Relaxed structures: amorphous Fe46Co22P17Ti15

A learned potential made each cell by melting and quenching, and DFT then relaxed it at 0 K.

A cell of the glass, with its volume free (Co21Fe45P17Ti15), relaxed in r2SCAN:
98
Lattice="10.6282 0 0 0 10.6282 0 0 0 10.6282" pbc="T T T"
Fe 7.862 1.882 0.147
Co 0.869 1.274 0.344
P 9.867 3.038 0.295
P 4.517 0.146 0.445
Co 8.007 8.423 0.477
Co 10.489 5.175 0.581
Fe 8.113 4.568 0.732
Fe 6.054 3.432 0.868
Co 4.217 7.049 0.894
Fe 2.377 4.993 1.042
Ti 1.614 7.467 1.035
Co 6.632 6.444 1.109
Ti 3.331 2.241 1.3
Co 2.508 10.2 1.368
Fe 5.489 9.082 1.521
Fe 0.958 3.174 1.737
Fe 5.976 1.135 1.81
Fe 7.865 10.36 1.83
Ti 10.564 9.716 1.94
Co 9.685 1.453 2.013
Fe 4.569 4.923 1.974
Ti 9.384 6.794 1.974
Fe 7.71 2.558 2.574
P 7.269 7.966 2.613
P 3.44 8.404 2.613
Co 9.437 4.117 2.692
Fe 0.826 5.431 2.839
Fe 1.417 1.208 3.08
P 5.051 2.878 3.108
Co 5.304 7.223 3.145
Ti 6.823 4.911 3.197
Ti 4.166 0.368 3.411
Fe 3.03 6.126 3.356
Co 2.795 3.631 3.465
Co 2.012 9.661 3.689
P 8.642 0.32 3.792
Fe 8.966 8.728 3.828
Fe 6.461 9.702 3.941
P 0.48 3.394 3.964
Ti 0.821 7.664 4.096
Ti 6.706 1.884 4.697
Co 9.647 1.982 4.688
Fe 9.645 5.995 4.738
Fe 8.364 4.002 4.828
P 5.082 5.96 4.854
Fe 0.046 10.346 4.974
Ti 4.054 8.393 5.098
Co 1.218 5.081 5.182
Ti 7.239 7.153 5.218
Co 1.62 2.213 5.371
Fe 4.176 2.434 5.424
Fe 2.664 0.152 5.643
Fe 3.501 4.683 5.688
Fe 5.173 0.033 5.834
P 9.683 8.288 5.875
P 2.248 6.827 6.095
Fe 6.183 4.355 6.196
Ti 7.943 10.222 6.222
Fe 1.364 8.875 6.281
Co 6.136 8.598 6.715
P 9.811 1.221 6.819
Co 8.221 2.714 6.777
Fe 10.612 3.646 6.766
Fe 8.561 5.301 6.908
P 2.409 3.146 7.15
Fe 6.03 2.015 7.175
Fe 10.581 6.647 7.326
Ti 4.358 6.608 7.398
Co 3.899 9.098 7.461
Fe 3.692 1.309 7.579
Fe 8.354 7.722 7.614
Fe 1.93 5.235 7.673
P 6.688 6.153 7.805
Fe 1.133 1.323 7.943
Fe 10.229 9.689 7.936
Fe 4.432 3.893 8.002
P 2.074 9.987 8.086
Fe 5.719 10.408 8.237
Co 7.841 0.951 8.518
Fe 1.85 7.758 8.546
Ti 7.315 3.681 8.821
Co 9.813 2.198 8.93
Fe 9.896 4.635 8.861
P 8.061 9.376 9.01
Ti 5.961 7.917 9.486
Fe 5.327 1.902 9.64
Ti 1.698 3.38 9.588
P 1.072 5.951 9.63
Fe 8.214 6.274 9.645
Fe 2.883 0.699 9.729
Fe 3.362 6.015 9.659
Fe 5.732 5.365 9.912
Fe 10.065 7.847 9.92
Fe 3.536 8.805 9.956
Fe 1.02 9.67 10.096
P 4.063 3.874 10.321
Co 6.669 10.434 10.402
Co 9.364 10.607 10.415

A cell of the glass, with its volume free (Co23Fe47P17Ti15), relaxed in r2SCAN:
102
Lattice="10.7617 0 0 0 10.7617 0 0 0 10.7617" pbc="T T T"
Co 6.865 5.767 0.004
Fe 8.01 1.579 0.072
Fe 10.164 0.456 0.3
Fe 0.22 2.939 0.44
Fe 1.79 4.682 0.358
Fe 4.518 4.774 0.499
Co 2.968 6.906 0.564
Fe 5.179 2.225 0.888
Fe 6.845 8.176 0.992
Co 5.934 10.578 1.122
Fe 10.087 5.132 1.213
Fe 4.156 8.842 1.23
Co 9.824 7.656 1.349
Co 3.097 0.292 1.49
Ti 1.135 9.333 1.483
Ti 7.116 3.907 1.567
P 1.099 6.618 1.649
Co 2.781 2.768 1.665
Fe 8.383 10.146 1.747
P 1.081 1.219 1.758
P 7.045 1.405 2.138
Fe 8.033 6.252 2.146
Ti 9.418 2.195 2.298
Fe 5.347 6.537 2.316
Co 2.926 5.112 2.432
Fe 4.923 3.796 2.719
Co 0.611 3.916 2.902
Fe 5.595 9.165 3.131
Fe 10.449 0.239 3.224
P 9.926 8.878 3.152
P 3.217 9.754 3.232
Ti 4.728 1.208 3.272
Co 7.772 8.221 3.295
Ti 2.909 7.331 3.449
Fe 8.973 4.42 3.452
Co 10.643 6.66 3.506
Fe 2.194 0.998 3.855
Fe 6.61 5.124 3.926
Fe 8.125 0.223 4.036
Co 7.248 2.595 3.974
P 3.066 3.192 3.976
Fe 4.255 5.389 4.519
Co 5.641 7.391 4.736
Ti 1.176 9.293 4.683
Fe 1.971 5.106 4.758
Co 9.648 2.507 4.948
Co 8.245 6.312 4.879
P 0.365 0.912 5.195
Ti 5.388 3.301 5.301
Fe 10.34 4.867 5.288
Fe 9.313 8.367 5.344
Co 6.907 9.444 5.313
P 5.939 0.762 5.437
P 0.855 6.919 5.425
Ti 4.18 9.698 5.528
Fe 3.656 1.47 5.721
Ti 1.387 3.02 5.865
Fe 7.947 4.177 5.976
Fe 8.011 1.51 6.243
Fe 5.904 5.751 6.424
Fe 9.702 10.408 6.483
Fe 1.864 0.013 6.646
Ti 3.159 6.859 6.569
Co 7.526 7.603 6.72
Co 3.56 4.159 7.021
Fe 0.435 8.432 7.009
P 5.312 8.06 7.058
Co 1.097 5.368 7.174
Ti 9.629 6.421 7.325
Co 0.145 1.478 7.521
Fe 5.28 1.742 7.471
Fe 9.838 3.715 7.466
P 6.008 3.839 7.62
Ti 6.694 10.19 7.642
P 2.674 1.934 7.706
P 2.364 8.958 7.923
Fe 3.875 0.014 8.275
Fe 9.096 8.702 8.257
Fe 7.84 2.549 8.354
Fe 7.702 5.245 8.382
Co 8.855 0.406 8.629
Fe 1.302 3.477 8.688
Fe 5.064 5.557 8.828
Co 3.853 7.638 8.921
Fe 6.701 7.574 8.946
Fe 0.407 10.051 8.909
Fe 2.643 5.506 8.998
P 9.992 2.182 9.384
Co 10.574 5.141 9.429
Ti 3.891 3.043 9.529
Fe 6.147 1.019 9.556
Ti 0.942 7.345 9.698
Fe 5.352 9.359 9.824
Co 6.261 3.525 9.864
Ti 1.72 1.168 10.039
Fe 8.852 6.813 10.083
Fe 2.688 9.431 10.125
Fe 7.731 9.745 10.146
Fe 8.728 4.003 10.247
P 4.156 0.483 10.463
P 9.884 9.043 10.475
P 5.076 7.085 10.688

A cell of the glass, with its volume free (Co21Fe45P17Ti15), relaxed in r2SCAN:
98
Lattice="10.6277 0 0 0 10.6277 0 0 0 10.6277" pbc="T T T"
Fe 9.613 5.584 0.024
Fe 10.511 7.925 0.053
Fe 8.241 0.848 0.258
P 1.661 9.358 0.277
Fe 4.849 1.62 0.381
Co 4.361 6.153 0.528
Ti 1.989 6.451 0.613
Fe 6.202 7.965 0.676
Fe 6.999 5.576 0.878
Ti 8.005 3.249 1.142
Fe 10.232 1.852 1.34
Ti 3.044 3.741 1.325
Ti 2.105 0.867 1.437
Fe 0.201 4.164 1.44
Fe 8.458 7.508 1.538
Co 7.485 9.774 1.818
Ti 4.485 9.991 1.84
P 5.47 3.247 1.906
Ti 10.225 9.679 1.912
P 4.16 7.519 2.243
Co 2.204 8.564 2.164
Fe 6.389 1.137 2.284
Fe 0.14 6.856 2.277
Fe 9.009 5.312 2.639
Fe 5.09 5.356 2.59
Co 3.935 1.825 2.765
Fe 8.621 1.061 2.979
P 1.5 4.929 3.115
P 0.229 1.081 3.315
Co 1.604 2.734 3.296
Co 7.039 6.365 3.277
Fe 6.144 8.537 3.285
Fe 7.049 3.847 3.527
Fe 2.194 0.074 3.799
P 0.797 8.508 3.799
Fe 8.946 7.979 3.933
Ti 9.654 3.224 3.991
Fe 3.645 4.221 4.106
Fe 3.592 8.929 4.201
Fe 5.062 0.331 4.321
Fe 2.371 6.704 4.278
Fe 7.476 10.085 4.432
Fe 4.795 6.901 4.535
P 7.009 1.761 4.599
Fe 0.091 6.142 4.648
Fe 10.041 10.147 4.674
P 3.079 1.961 4.763
Fe 8.492 5.388 5.104
Fe 5.165 2.776 5.422
Fe 6.041 5.115 5.37
Co 7.185 7.462 5.476
Ti 1.354 4.138 5.592
Co 8.748 1.165 5.743
Fe 1.04 1.313 5.705
Fe 5.556 9.055 5.831
Fe 3.555 0.046 6.156
Fe 3.611 5.443 6.183
Ti 1.124 9.052 6.151
P 9.555 7.066 6.319
P 3.34 7.908 6.339
Fe 8.576 9.176 6.425
P 9.975 2.777 6.501
Ti 7.477 3.447 6.575
Ti 6.491 0.501 6.882
Co 1.345 6.656 6.858
Fe 5.369 6.932 7.03
Ti 3.317 2.656 7.067
Co 10.273 0.15 7.317
Fe 7.644 6.076 7.457
Co 5.293 4.559 7.793
Ti 9.979 4.91 7.804
Co 2.265 4.574 7.883
Fe 1.987 0.349 7.951
Co 0.775 2.507 8.15
Co 4.432 9.105 8.1
Fe 6.946 8.418 8.25
P 4.407 0.786 8.319
Co 9.839 8.028 8.298
Fe 8.451 1.917 8.394
Fe 3.396 6.771 8.527
P 8.382 10.279 8.517
Co 6.012 2.398 8.701
Co 1.741 8.623 8.802
P 0.814 6.497 9.038
Fe 7.573 4.34 9.222
Fe 5.803 6.328 9.338
Fe 3.208 2.508 9.541
P 3.564 4.775 9.668
Ti 10.585 0.184 9.758
P 7.997 6.937 9.791
Fe 9.671 3.141 9.942
Co 1.23 4.458 9.905
Ti 6.075 10.295 9.898
Co 3.243 10.579 9.988
Co 8.441 9.079 10.324
P 1.154 2.354 10.406
Co 5.447 3.972 10.423
Fe 3.916 8.365 10.433

A cell of the glass, with its volume free (Co23Fe47P17Ti15), relaxed in r2SCAN:
102
Lattice="10.7734 0 0 0 10.7734 0 0 0 10.7734" pbc="T T T"
Fe 0.492 1.558 0.131
Co 4.97 4.132 0.211
Fe 8.291 8.103 0.274
Fe 9.709 10.298 0.281
P 8.867 1.701 0.481
Fe 2.907 2.564 0.571
Fe 5.59 8.342 0.652
Fe 5.114 0.113 0.94
Ti 2.442 5.421 1.009
Fe 3.144 8.824 1.016
Ti 0.059 7.762 1.087
Ti 8.896 5.59 1.17
P 4.94 6.075 1.193
Fe 6.115 2.239 1.332
Co 0.496 3.889 1.36
Co 7.257 9.423 1.818
Fe 6.585 4.619 1.896
Fe 1.073 10.281 1.943
Fe 8.493 3.229 2.018
Fe 3.262 0.484 2.323
Co 10.19 1.411 2.443
Co 7.677 0.839 2.46
Fe 4.254 3.485 2.496
Fe 6.633 7.077 2.638
P 1.904 7.453 2.571
Fe 9.545 9.797 2.669
Ti 1.706 2.21 2.848
Co 4.015 7.124 2.766
Fe 5.029 9.411 2.919
Fe 8.933 7.504 3.025
P 10.242 3.744 3.331
Fe 5.275 1.166 3.443
Fe 0.054 6.053 3.418
Fe 8.312 5.107 3.619
Co 2.85 9.245 3.588
Co 6.76 3.11 3.833
Co 1.585 4.286 3.935
P 3.461 5.362 3.912
Co 0.452 8.475 3.862
Co 0.904 0.106 4.222
Fe 5.725 5.339 4.206
Ti 7.166 9.401 4.257
Fe 9.287 0.447 4.612
Co 2.226 6.924 4.741
Fe 3.306 0.878 4.832
P 7.151 1.061 4.804
Co 3.986 3.388 4.794
Fe 10.755 2.323 4.997
Ti 4.824 7.597 5.001
P 9.378 8.815 5.009
Fe 7.654 6.946 5.119
P 2.074 2.764 5.534
Fe 5.064 10.199 5.542
Fe 9.932 4.533 5.611
Fe 7.41 4.48 5.833
Fe 10.694 6.977 5.874
Ti 2.409 9.317 5.857
Fe 8.458 2.41 6.19
Ti 5.463 1.961 6.347
P 5.175 4.418 6.29
Fe 1.524 5.025 6.255
Co 0.028 9.536 6.478
Fe 1.544 0.868 6.579
P 6.405 8.647 6.644
P 10.123 0.922 6.755
Fe 3.674 6.023 6.937
P 8.812 5.986 6.998
Ti 7.935 10.65 7.07
Fe 8.583 8.174 7.179
Co 1.781 7.418 7.255
Co 3.647 0.372 7.414
Fe 3.161 3.282 7.428
Ti 6.398 6.293 7.508
Fe 0.269 2.962 7.576
Fe 4.261 8.412 7.596
Co 8.521 4.013 8.008
Fe 5.698 10.545 8.02
Fe 10.71 5.252 8.107
P 6.927 1.884 8.317
Co 2.04 9.672 8.298
Fe 5.625 4.026 8.446
Fe 0.078 0.058 8.757
Co 2.112 5.691 8.812
Ti 10.694 7.918 8.768
Fe 2.137 1.616 8.893
Fe 9.157 1.743 8.861
Fe 6.603 8.385 9.057
P 8.742 9.427 9.102
Fe 8.665 6.077 9.38
P 3.495 4.093 9.482
Ti 4.405 6.626 9.541
Ti 4.75 1.761 9.566
Co 2.411 7.847 9.711
Fe 4.379 9.635 9.714
Co 1.309 3.619 9.759
Ti 7.338 3.545 10.234
Co 9.806 3.667 10.163
Ti 7.103 0.127 10.293
P 0.282 5.674 10.407
P 1.091 9.55 10.471
Fe 6.722 6.172 10.591
Co 2.717 0.278 10.742
